Relaxed structures from a DFT study of LiTaO3 (R3c); LiNbO3-type structure, in tension along [10-11]

They can include metastable forms, forms that only their symmetry keeps from distorting, and reference structures, such as a clean host or a free molecule. Many lattices were held, and may come from another functional.

The crystal (LiTaO3), relaxed in r2SCAN with its tensile strain held at 1% and its other strains free:
{"group": "Cc", "cell": {"a": 8.913, "b": 5.121, "c": 5.527, "beta": 123.16}, "sites": [["Li", "4a", 0.0295, 0.2491, 0.8387], ["O", "4a", 0.167, 0.054, 0.6939], ["O", "4a", 0.2921, 0.4307, 0.1974], ["O", "4a", 0.4872, 0.1242, 0.6955], ["Ta", "4a", 0.2452, 0.2504, 0.4876]]}

The crystal (LiTaO3), relaxed in r2SCAN with its tensile strain held at 2.5% and its other strains free:
{"group": "Cc", "cell": {"a": 8.938, "b": 5.101, "c": 5.609, "beta": 123.67}, "sites": [["Li", "4a", 0.0299, 0.2477, 0.8411], ["O", "4a", 0.1671, 0.0529, 0.6904], ["O", "4a", 0.2925, 0.4324, 0.1992], ["O", "4a", 0.4873, 0.123, 0.6944], ["Ta", "4a", 0.2442, 0.2511, 0.4879]]}

The crystal (LiTaO3), relaxed in r2SCAN with its tensile strain held at 5% and its other strains free:
{"group": "Cc", "cell": {"a": 8.993, "b": 5.075, "c": 5.746, "beta": 124.55}, "sites": [["Li", "4a", 0.0303, 0.2481, 0.8461], ["O", "4a", 0.1681, 0.0514, 0.6855], ["O", "4a", 0.2924, 0.4345, 0.2001], ["O", "4a", 0.4876, 0.1225, 0.6923], ["Ta", "4a", 0.2426, 0.252, 0.489]]}

The crystal (LiTaO3), relaxed in r2SCAN with its tensile strain held at 7.5% and its other strains free:
{"group": "Cc", "cell": {"a": 9.084, "b": 5.06, "c": 5.883, "beta": 125.56}, "sites": [["Li", "4a", 0.028, 0.2534, 0.8563], ["O", "4a", 0.1707, 0.0478, 0.679], ["O", "4a", 0.2925, 0.4377, 0.1996], ["O", "4a", 0.4885, 0.1233, 0.6884], ["Ta", "4a", 0.2413, 0.2522, 0.4897]]}

The crystal (LiTaO3), relaxed in r2SCAN with its tensile strain held at 10% and its other strains free:
{"group": "Cc", "cell": {"a": 9.27, "b": 5.049, "c": 6.019, "beta": 126.92}, "sites": [["Li", "4a", 0.0205, 0.2634, 0.8699], ["O", "4a", 0.1756, 0.0348, 0.6657], ["O", "4a", 0.2934, 0.4469, 0.204], ["O", "4a", 0.4899, 0.1241, 0.685], ["Ta", "4a", 0.2416, 0.2511, 0.4884]]}

The crystal (LiTaO3), relaxed in r2SCAN with its tensile strain held at 8.75% and its other strains free:
{"group": "Cc", "cell": {"a": 9.181, "b": 5.056, "c": 5.951, "beta": 126.25}, "sites": [["Li", "4a", 0.0241, 0.259, 0.8643], ["O", "4a", 0.1733, 0.0411, 0.6721], ["O", "4a", 0.2928, 0.4424, 0.2015], ["O", "4a", 0.4892, 0.1241, 0.6862], ["Ta", "4a", 0.2415, 0.2516, 0.4889]]}

The crystal (LiTaO3), relaxed in r2SCAN with its tensile strain held at 12.5% and its other strains free:
{"group": "Cc", "cell": {"a": 9.464, "b": 5.047, "c": 6.156, "beta": 128.28}, "sites": [["Li", "4a", 0.0124, 0.2712, 0.8758], ["O", "4a", 0.1806, 0.0198, 0.6526], ["O", "4a", 0.2949, 0.4597, 0.2128], ["O", "4a", 0.4912, 0.1255, 0.6839], ["Ta", "4a", 0.242, 0.2503, 0.488]]}

The crystal (LiTaO3), relaxed in r2SCAN with its tensile strain held at 15% and its other strains free:
{"group": "Cc", "cell": {"a": 9.641, "b": 5.046, "c": 6.293, "beta": 129.58}, "sites": [["Li", "4a", 0.0038, 0.2764, 0.8764], ["O", "4a", 0.1851, 0.0054, 0.6406], ["O", "4a", 0.2967, 0.4734, 0.2231], ["O", "4a", 0.4927, 0.1269, 0.6836], ["Ta", "4a", 0.2428, 0.2497, 0.4893]]}

The crystal (LiTaO3), relaxed in r2SCAN with its tensile strain held at 17.5% and its other strains free:
{"group": "Cc", "cell": {"a": 9.8, "b": 5.048, "c": 6.43, "beta": 130.88}, "sites": [["Li", "4a", 0.495, 0.2213, 0.374], ["O", "4a", 0.1891, 0.0093, 0.1284], ["O", "4a", 0.299, 0.4884, 0.2351], ["O", "4a", 0.494, 0.1282, 0.6832], ["Ta", "4a", 0.244, 0.2497, 0.4923]]}

The crystal (LiTaO3), relaxed in r2SCAN with its tensile strain held at 20% and its other strains free:
{"group": "Cc", "cell": {"a": 9.799, "b": 5.059, "c": 6.567, "beta": 131.2}, "sites": [["Li", "4a", 0.0136, 0.278, 0.8976], ["O", "4a", 0.0046, 0.3679, 0.1917], ["O", "4a", 0.1999, 0.0027, 0.6469], ["O", "4a", 0.3068, 0.4774, 0.2295], ["Ta", "4a", 0.2541, 0.2491, 0.5053]]}

The crystal (LiTaO3), relaxed in r2SCAN with its tensile strain held at 22.5% and its other strains free:
{"group": "Cc", "cell": {"a": 9.787, "b": 5.078, "c": 6.703, "beta": 131.57}, "sites": [["Li", "4a", 0.0206, 0.2749, 0.9092], ["O", "4a", 0.0034, 0.3632, 0.1884], ["O", "4a", 0.1995, 0.0133, 0.6587], ["O", "4a", 0.304, 0.4677, 0.2078], ["Ta", "4a", 0.2515, 0.2436, 0.507]]}

The crystal (LiTaO3), relaxed in r2SCAN with its tensile strain held at 21.25% and its other strains free:
{"group": "Cc", "cell": {"a": 9.795, "b": 5.066, "c": 6.635, "beta": 131.38}, "sites": [["Li", "4a", 0.017, 0.2775, 0.9027], ["O", "4a", 0.004, 0.3662, 0.1904], ["O", "4a", 0.1996, 0.0079, 0.6526], ["O", "4a", 0.3055, 0.4726, 0.2191], ["Ta", "4a", 0.2529, 0.2465, 0.5062]]}

The crystal (LiTaO3), relaxed in r2SCAN with its tensile strain held at 18.93% and its other strains free:
{"group": "Cc", "cell": {"a": 9.815, "b": 5.053, "c": 6.508, "beta": 131.12}, "sites": [["Li", "4a", 0.0094, 0.2787, 0.8912], ["O", "4a", 0.0052, 0.3697, 0.1935], ["O", "4a", 0.2007, 0.0044, 0.1424], ["O", "4a", 0.3087, 0.484, 0.239], ["Ta", "4a", 0.2551, 0.2495, 0.5048]]}

The crystal (LiTaO3), relaxed in PBEsol with its tensile strain held at 1% and its other strains free:
{"group": "Cc", "cell": {"a": 8.922, "b": 5.126, "c": 5.523, "beta": 123.23}, "sites": [["Li", "4a", 0.0292, 0.2493, 0.8376], ["O", "4a", 0.1677, 0.0532, 0.6944], ["O", "4a", 0.2918, 0.4313, 0.1984], ["O", "4a", 0.4875, 0.1251, 0.6961], ["Ta", "4a", 0.2448, 0.2504, 0.4866]]}

The crystal (LiTaO3), relaxed in PBEsol with its tensile strain held at 2.5% and its other strains free:
{"group": "Cc", "cell": {"a": 8.95, "b": 5.105, "c": 5.605, "beta": 123.74}, "sites": [["Li", "4a", 0.0293, 0.2485, 0.8397], ["O", "4a", 0.1681, 0.0521, 0.6911], ["O", "4a", 0.2921, 0.433, 0.2002], ["O", "4a", 0.4876, 0.1242, 0.6949], ["Ta", "4a", 0.2439, 0.251, 0.487]]}

The crystal (LiTaO3), relaxed in PBEsol with its tensile strain held at 5% and its other strains free:
{"group": "Cc", "cell": {"a": 9.008, "b": 5.078, "c": 5.742, "beta": 124.63}, "sites": [["Li", "4a", 0.0293, 0.2481, 0.8455], ["O", "4a", 0.1691, 0.0497, 0.6853], ["O", "4a", 0.2924, 0.4358, 0.2021], ["O", "4a", 0.4879, 0.1235, 0.6923], ["Ta", "4a", 0.2424, 0.2519, 0.4878]]}

The crystal (LiTaO3), relaxed in PBEsol with its tensile strain held at 7.5% and its other strains free:
{"group": "Cc", "cell": {"a": 9.11, "b": 5.058, "c": 5.878, "beta": 125.7}, "sites": [["Li", "4a", 0.0272, 0.2545, 0.8583], ["O", "4a", 0.1717, 0.0445, 0.6772], ["O", "4a", 0.2921, 0.4395, 0.2018], ["O", "4a", 0.4886, 0.124, 0.6878], ["Ta", "4a", 0.2414, 0.2519, 0.4878]]}

The crystal (LiTaO3), relaxed in PBEsol with its tensile strain held at 10% and its other strains free:
{"group": "Cc", "cell": {"a": 9.347, "b": 5.059, "c": 6.015, "beta": 127.28}, "sites": [["Li", "4a", 0.0161, 0.2665, 0.8697], ["O", "4a", 0.1786, 0.0251, 0.6599], ["O", "4a", 0.2939, 0.4542, 0.2119], ["O", "4a", 0.4906, 0.1257, 0.6858], ["Ta", "4a", 0.2419, 0.2509, 0.4858]]}

The crystal (LiTaO3), relaxed in PBEsol with its tensile strain held at 6.25% and its other strains free:
{"group": "Cc", "cell": {"a": 9.055, "b": 5.067, "c": 5.81, "beta": 125.15}, "sites": [["Li", "4a", 0.0284, 0.2507, 0.8511], ["O", "4a", 0.1702, 0.0473, 0.6814], ["O", "4a", 0.2923, 0.4376, 0.2023], ["O", "4a", 0.4882, 0.1235, 0.6903], ["Ta", "4a", 0.2418, 0.252, 0.4879]]}

The crystal (LiTaO3), relaxed in PBEsol with its tensile strain held at 8.54% and its other strains free:
{"group": "Cc", "cell": {"a": 9.207, "b": 5.059, "c": 5.935, "beta": 126.34}, "sites": [["Li", "4a", 0.0226, 0.2595, 0.8638], ["O", "4a", 0.1746, 0.037, 0.6704], ["O", "4a", 0.2928, 0.445, 0.2052], ["O", "4a", 0.4895, 0.1247, 0.6867], ["Ta", "4a", 0.2415, 0.2515, 0.4869]]}

The crystal (LiTaO3), relaxed in PBEsol with its tensile strain held at 7.94% and its other strains free:
{"group": "Cc", "cell": {"a": 9.151, "b": 5.059, "c": 5.903, "beta": 125.97}, "sites": [["Li", "4a", 0.025, 0.2565, 0.8601], ["O", "4a", 0.173, 0.0412, 0.6743], ["O", "4a", 0.2926, 0.4419, 0.2035], ["O", "4a", 0.489, 0.1242, 0.6876], ["Ta", "4a", 0.2415, 0.2517, 0.4875]]}

The crystal (LiTaO3), relaxed in RPBE with its tensile strain held at 1% and its other strains free:
{"group": "Cc", "cell": {"a": 9.101, "b": 5.237, "c": 5.632, "beta": 123.3}, "sites": [["Li", "4a", 0.0291, 0.2499, 0.8392], ["O", "4a", 0.1711, 0.052, 0.6929], ["O", "4a", 0.2888, 0.4358, 0.1959], ["O", "4a", 0.4862, 0.1319, 0.6943], ["Ta", "4a", 0.2457, 0.2508, 0.4907]]}

The crystal (LiTaO3), relaxed in RPBE with its tensile strain held at 2.5% and its other strains free:
{"group": "Cc", "cell": {"a": 9.126, "b": 5.227, "c": 5.715, "beta": 123.88}, "sites": [["Li", "4a", 0.0286, 0.2501, 0.842], ["O", "4a", 0.1719, 0.0514, 0.69], ["O", "4a", 0.2895, 0.4372, 0.1968], ["O", "4a", 0.4868, 0.1317, 0.6928], ["Ta", "4a", 0.2441, 0.2519, 0.4914]]}

The crystal (LiTaO3), relaxed in RPBE with its tensile strain held at 5% and its other strains free:
{"group": "Cc", "cell": {"a": 9.202, "b": 5.212, "c": 5.855, "beta": 124.91}, "sites": [["Li", "4a", 0.0274, 0.2539, 0.8521], ["O", "4a", 0.1739, 0.0481, 0.683], ["O", "4a", 0.2897, 0.4398, 0.1963], ["O", "4a", 0.4877, 0.1319, 0.6896], ["Ta", "4a", 0.2424, 0.2528, 0.492]]}

The crystal (LiTaO3), relaxed in RPBE with its tensile strain held at 7.5% and its other strains free:
{"group": "Cc", "cell": {"a": 9.403, "b": 5.214, "c": 5.994, "beta": 126.38}, "sites": [["Li", "4a", 0.019, 0.2633, 0.8665], ["O", "4a", 0.1795, 0.0326, 0.6671], ["O", "4a", 0.2908, 0.451, 0.2032], ["O", "4a", 0.4895, 0.1336, 0.6864], ["Ta", "4a", 0.2421, 0.2521, 0.4898]]}

The crystal (LiTaO3), relaxed in RPBE with its tensile strain held at 6.25% and its other strains free:
{"group": "Cc", "cell": {"a": 9.29, "b": 5.212, "c": 5.924, "beta": 125.61}, "sites": [["Li", "4a", 0.0239, 0.2584, 0.8597], ["O", "4a", 0.1764, 0.0417, 0.676], ["O", "4a", 0.2901, 0.4444, 0.1986], ["O", "4a", 0.4885, 0.1327, 0.6876], ["Ta", "4a", 0.2421, 0.2525, 0.491]]}

The crystal (LiTaO3), relaxed in RPBE with its tensile strain held at 10% and its other strains free:
{"group": "Cc", "cell": {"a": 9.628, "b": 5.213, "c": 6.134, "beta": 127.95}, "sites": [["Li", "4a", 0.0075, 0.2709, 0.8701], ["O", "4a", 0.1853, 0.0125, 0.6493], ["O", "4a", 0.2936, 0.468, 0.2177], ["O", "4a", 0.4917, 0.1342, 0.6865], ["Ta", "4a", 0.243, 0.251, 0.4894]]}

The crystal (LiTaO3), relaxed in RPBE with its tensile strain held at 8.75% and its other strains free:
{"group": "Cc", "cell": {"a": 9.516, "b": 5.213, "c": 6.064, "beta": 127.17}, "sites": [["Li", "4a", 0.0133, 0.2677, 0.8696], ["O", "4a", 0.1825, 0.0227, 0.6584], ["O", "4a", 0.2921, 0.4589, 0.2095], ["O", "4a", 0.4906, 0.1339, 0.6862], ["Ta", "4a", 0.2425, 0.2514, 0.4893]]}

The crystal (LiTaO3), relaxed in RPBE with its tensile strain held at 12.5% and its other strains free:
{"group": "Cc", "cell": {"a": 9.842, "b": 5.208, "c": 6.273, "beta": 129.59}, "sites": [["Li", "4a", 0.4942, 0.225, 0.3651], ["O", "4a", 0.191, 0.0099, 0.1312], ["O", "4a", 0.2974, 0.4902, 0.2379], ["O", "4a", 0.4942, 0.1349, 0.6872], ["Ta", "4a", 0.2442, 0.25, 0.4916]]}

The crystal (LiTaO3), relaxed in RPBE with its tensile strain held at 15% and its other strains free:
{"group": "Cc", "cell": {"a": 9.891, "b": 5.218, "c": 6.412, "beta": 130.19}, "sites": [["Li", "4a", 0.0076, 0.2727, 0.8846], ["O", "4a", 0.0055, 0.3614, 0.1961], ["O", "4a", 0.2033, 0.0058, 0.1433], ["O", "4a", 0.3071, 0.4874, 0.2416], ["Ta", "4a", 0.2555, 0.2503, 0.5055]]}

The crystal (LiTaO3), relaxed in RPBE with its tensile strain held at 13.75% and its other strains free:
{"group": "Cc", "cell": {"a": 9.869, "b": 5.211, "c": 6.343, "beta": 129.9}, "sites": [["Li", "4a", 0.0065, 0.2749, 0.8804], ["O", "4a", 0.0057, 0.3636, 0.1976], ["O", "4a", 0.203, 0.0083, 0.1429], ["O", "4a", 0.3081, 0.4891, 0.2458], ["Ta", "4a", 0.2556, 0.2501, 0.5043]]}

The crystal (LiTaO3), relaxed in RPBE with its tensile strain held at 13.13% and its other strains free:
{"group": "Cc", "cell": {"a": 9.853, "b": 5.208, "c": 6.308, "beta": 129.73}, "sites": [["Li", "4a", 0.0065, 0.2751, 0.8791], ["O", "4a", 0.0057, 0.3645, 0.1981], ["O", "4a", 0.2026, 0.0087, 0.1429], ["O", "4a", 0.3085, 0.4892, 0.2471], ["Ta", "4a", 0.2557, 0.2502, 0.5037]]}

The crystal (LiTaO3), relaxed in RPBE with its tensile strain held at 17.5% and its other strains free:
{"group": "Cc", "cell": {"a": 9.968, "b": 5.242, "c": 6.552, "beta": 131.01}, "sites": [["Li", "4a", 0.4949, 0.2281, 0.3777], ["O", "4a", 0.1938, 0.0073, 0.1291], ["O", "4a", 0.2941, 0.4902, 0.2273], ["O", "4a", 0.4941, 0.143, 0.6821], ["Ta", "4a", 0.2441, 0.2501, 0.4968]]}

The crystal (LiTaO3), relaxed in RPBE with its tensile strain held at 20% and its other strains free:
{"group": "Cc", "cell": {"a": 10.032, "b": 5.295, "c": 6.691, "beta": 131.69}, "sites": [["Li", "4a", 0.0074, 0.2637, 0.8968], ["O", "4a", 0.0055, 0.3478, 0.1901], ["O", "4a", 0.2081, 0.0056, 0.1418], ["O", "4a", 0.3026, 0.4905, 0.2315], ["Ta", "4a", 0.2554, 0.2495, 0.5108]]}

The crystal (LiTaO3), relaxed in RPBE with its tensile strain held at 16.04% and its other strains free:
{"group": "Cc", "cell": {"a": 9.937, "b": 5.22, "c": 6.47, "beta": 130.62}, "sites": [["Li", "4a", 0.4943, 0.225, 0.3734], ["O", "4a", 0.1928, 0.009, 0.1289], ["O", "4a", 0.2956, 0.4909, 0.2315], ["O", "4a", 0.4942, 0.1391, 0.684], ["Ta", "4a", 0.2442, 0.25, 0.4952]]}
